Relaxed structures from a DFT study of interstitial Li at the prismatic stacking fault on (11-20) in AlN (P63mc)

They can include metastable forms and reference structures, such as a clean host or a free molecule. Learned potentials proposed many of the starting structures, and made any amorphous part.

A guest at one site (Al120LiN120, charge +1), relaxed in r2SCAN:
241
Lattice="9.9579 0 0 0 10.7633 0 -2.4895 0 23.4933" pbc="T T T"
Al 0.012 0.897 0.716
N 3.092 0.895 0.719
Al 4.992 0.896 0.716
N 8.071 0.898 0.723
N 0.603 4.485 0.72
Al 2.503 4.484 0.716
N 5.581 4.484 0.721
Al 7.481 4.486 0.717
Al 0.013 6.279 0.717
N 3.092 6.277 0.72
Al 4.992 6.278 0.717
N 8.071 6.28 0.723
N 0.603 9.867 0.726
Al 2.503 9.866 0.718
N 5.582 9.866 0.722
Al 7.482 9.868 0.719
N 0.601 1.794 2.275
Al 2.501 1.792 2.266
N 5.58 1.794 2.274
Al 7.479 1.797 2.269
Al 0.011 3.588 2.266
N 3.091 3.585 2.274
Al 4.99 3.587 2.268
N 8.07 3.591 2.276
N 0.602 7.177 2.275
Al 2.502 7.174 2.267
N 5.581 7.175 2.275
Al 7.48 7.179 2.269
Al 0.013 8.969 2.273
N 3.091 8.967 2.276
Al 4.991 8.968 2.269
N 8.071 8.973 2.28
Al 0.007 0.895 3.818
N 3.089 0.892 3.823
Al 4.989 0.895 3.818
N 8.067 0.903 3.833
N 0.601 4.486 3.826
Al 2.501 4.481 3.819
N 5.578 4.484 3.828
Al 7.478 4.492 3.819
Al 0.01 6.281 3.819
N 3.089 6.275 3.825
Al 4.99 6.278 3.82
N 8.069 6.286 3.832
N 0.602 9.867 3.84
Al 2.502 9.863 3.822
N 5.58 9.865 3.83
Al 7.48 9.873 3.823
N 0.592 1.784 5.383
Al 2.496 1.783 5.366
N 5.575 1.792 5.38
Al 7.469 1.809 5.373
Al 0.009 3.578 5.358
N 3.087 3.574 5.378
Al 4.985 3.582 5.37
N 8.068 3.601 5.384
N 0.595 7.175 5.386
Al 2.498 7.165 5.37
N 5.58 7.176 5.381
Al 7.477 7.191 5.375
Al 0.019 8.971 5.383
N 3.083 8.962 5.386
Al 4.985 8.965 5.37
N 8.078 8.988 5.394
Al -0.031 0.907 6.922
N 3.089 0.891 6.923
Al 4.987 0.893 6.922
N 0.62 4.472 6.915
Al 2.519 4.476 6.922
N 5.567 4.469 6.935
Al 7.459 4.513 6.915
Al -0.015 6.239 6.908
N 3.099 6.257 6.913
Al 4.993 6.266 6.921
N 8.049 6.302 6.943
Al 2.535 9.854 6.942
N 5.569 9.86 6.932
Al 7.46 9.9 6.919
N 8.039 0.931 6.953
N 0.619 9.88 6.994
Al 0.018 3.605 8.423
N 0.593 7.08 8.435
Al -0.014 8.843 8.401
N 0.579 1.772 8.477
Al 2.505 1.807 8.458
N 5.557 1.787 8.499
Al 7.455 1.867 8.505
N 3.085 3.579 8.508
Al 4.987 3.58 8.502
N 8.088 3.654 8.48
Al 2.482 7.118 8.457
N 5.584 7.154 8.492
Al 7.468 7.22 8.504
N 3.117 8.897 8.479
Al 5.009 8.934 8.481
N 8.077 9.019 8.479
Li 0.905 0.111 9.281
N 2.993 0.786 9.944
Al 4.934 0.85 9.988
N 5.618 4.448 10.005
Al 7.521 4.576 10.007
N 3.04 6.269 10
Al 4.958 6.258 10.005
N 5.609 9.811 10
Al 7.517 9.951 10.001
N 8.109 1.138 10.082
Al 2.443 4.355 10.083
N 8.127 6.485 10.076
Al 2.588 9.546 10.13
N 0.581 3.777 10.227
Al 0 7.044 10.217
N 0.648 9.132 10.178
Al -0.103 1.929 10.308
N 0.611 0.943 11.743
Al 2.514 0.83 11.787
Al 7.43 0.932 11.839
N 5.535 0.97 11.797
N 3.119 4.395 11.835
Al -0.027 4.54 11.82
Al 5.014 4.485 11.819
N 8.044 4.474 11.82
Al 2.536 6.234 11.827
N 0.637 6.316 11.8
Al 7.442 6.317 11.841
N 5.55 6.358 11.811
Al -0.021 9.891 11.774
Al 5.043 9.864 11.836
N 8.047 9.854 11.804
N 3.152 9.76 11.869
Al 0.019 1.806 13.347
N 3.067 1.758 13.317
Al 4.96 1.818 13.339
N 8.079 1.8 13.338
Al 2.481 3.547 13.345
N 0.584 3.6 13.337
N 5.585 3.59 13.344
Al 7.475 3.584 13.345
N 8.087 7.185 13.345
N 0.592 8.996 13.325
Al 7.49 8.966 13.344
Al 0.023 7.2 13.354
N 3.086 7.151 13.35
Al 4.978 7.202 13.353
Al 2.488 8.928 13.373
N 5.604 8.974 13.357
N 0.6 0.9 14.885
Al 2.498 0.875 14.899
N 5.573 0.907 14.882
Al 7.473 0.896 14.901
Al 0.004 4.489 14.904
N 3.084 4.461 14.891
Al 4.985 4.491 14.901
N 8.064 4.486 14.895
N 0.6 6.282 14.893
Al 2.498 6.253 14.91
N 5.578 6.285 14.891
Al 7.477 6.277 14.905
N 3.089 9.849 14.903
Al 0.006 9.873 14.9
Al 4.989 9.875 14.906
N 8.068 9.87 14.894
N 3.088 1.785 16.439
Al 4.989 1.796 16.449
N 8.068 1.795 16.443
N 0.599 3.587 16.446
N 5.578 3.589 16.444
N 3.09 7.166 16.447
N 8.069 7.177 16.446
N 0.6 8.97 16.443
N 5.58 8.971 16.448
Al 0.01 1.795 16.45
Al 2.499 3.578 16.454
Al 7.477 3.589 16.453
Al 0.011 7.177 16.454
Al 4.991 7.177 16.454
Al 2.5 8.96 16.46
Al 7.48 8.971 16.453
N 0.601 0.896 17.996
Al 2.502 0.892 18.002
N 5.58 0.897 17.997
Al 7.48 0.897 18.003
N -1.888 4.485 18
Al 0.011 4.484 18.005
N 3.091 4.48 18
Al 4.99 4.484 18.004
N 0.602 6.277 18
Al 2.502 6.273 18.007
N 5.581 6.278 18.001
Al 7.48 6.278 18.005
N -1.888 9.867 18.001
Al 0.012 9.866 18.004
N 3.091 9.862 18.003
Al 4.991 9.866 18.006
N -1.887 1.794 19.552
Al 0.013 1.793 19.554
N 3.092 1.792 19.551
Al 4.992 1.794 19.555
N 0.602 3.586 19.553
Al 2.502 3.585 19.556
N 5.581 3.587 19.553
Al 7.481 3.587 19.556
N -1.887 7.176 19.554
Al 0.013 7.175 19.556
N 3.092 7.173 19.554
Al 4.992 7.175 19.557
N 0.602 8.968 19.553
Al 2.502 8.967 19.559
N 5.582 8.969 19.555
Al 7.482 8.969 19.557
N 0.603 0.896 21.106
Al 2.503 0.895 21.106
N 5.582 0.897 21.107
Al 7.482 0.896 21.107
N -1.886 4.485 21.107
Al 0.013 4.484 21.107
N 3.093 4.483 21.107
Al 4.992 4.485 21.107
N 0.603 6.277 21.107
Al 2.503 6.277 21.108
N 5.582 6.278 21.108
Al 7.482 6.278 21.108
N -1.886 9.867 21.109
Al 0.013 9.866 21.107
N 3.093 9.865 21.109
Al 4.993 9.866 21.109
N -1.887 1.794 22.661
Al 0.013 1.793 22.657
N 3.093 1.793 22.66
Al 4.992 1.794 22.658
N 0.603 3.586 22.66
Al 2.503 3.587 22.658
N 5.582 3.588 22.661
Al 7.482 3.587 22.658
N -1.886 7.176 22.661
Al 0.013 7.175 22.658
N 3.093 7.175 22.661
Al 4.992 7.176 22.659
N 0.603 8.968 22.662
Al 2.503 8.968 22.66
N 5.582 8.97 22.663
Al 7.482 8.969 22.661
